Relaxed surfaces of InRh2Sn2 (P-3m1)

Miller indices refer to the conventional cell with roughly a = 4.5 Å, c = 5.5 Å. A slab's termination, or an adsorbate's site, needn't be the most stable one. Unless it was free, the lattice is the bulk crystal's, which may come from another functional.

A (11-20) slab (4 In, 8 Rh and 8 Sn atoms), relaxed in r2SCAN:
20
Lattice="5.4065 0 0 0 7.8771 0 0 0 21.1617" pbc="T T F"
In 0 0 7.077
Sn 1.852 2.679 7.074
Sn 3.555 5.198 7.074
Rh 4.569 2.604 7.304
Rh 0.837 5.274 7.304
Sn 3.541 1.326 9.412
In 0 3.939 9.449
Sn 1.866 6.551 9.412
Rh 0.885 1.276 9.497
Rh 4.522 6.601 9.497
In 0 0 11.713
Sn 1.866 2.613 11.75
Rh 4.522 2.662 11.665
Rh 0.885 5.215 11.665
Sn 3.541 5.265 11.75
Rh 0.837 1.335 13.858
Rh 4.569 6.542 13.858
Sn 3.555 1.259 14.088
In 0 3.939 14.085
Sn 1.852 6.618 14.088
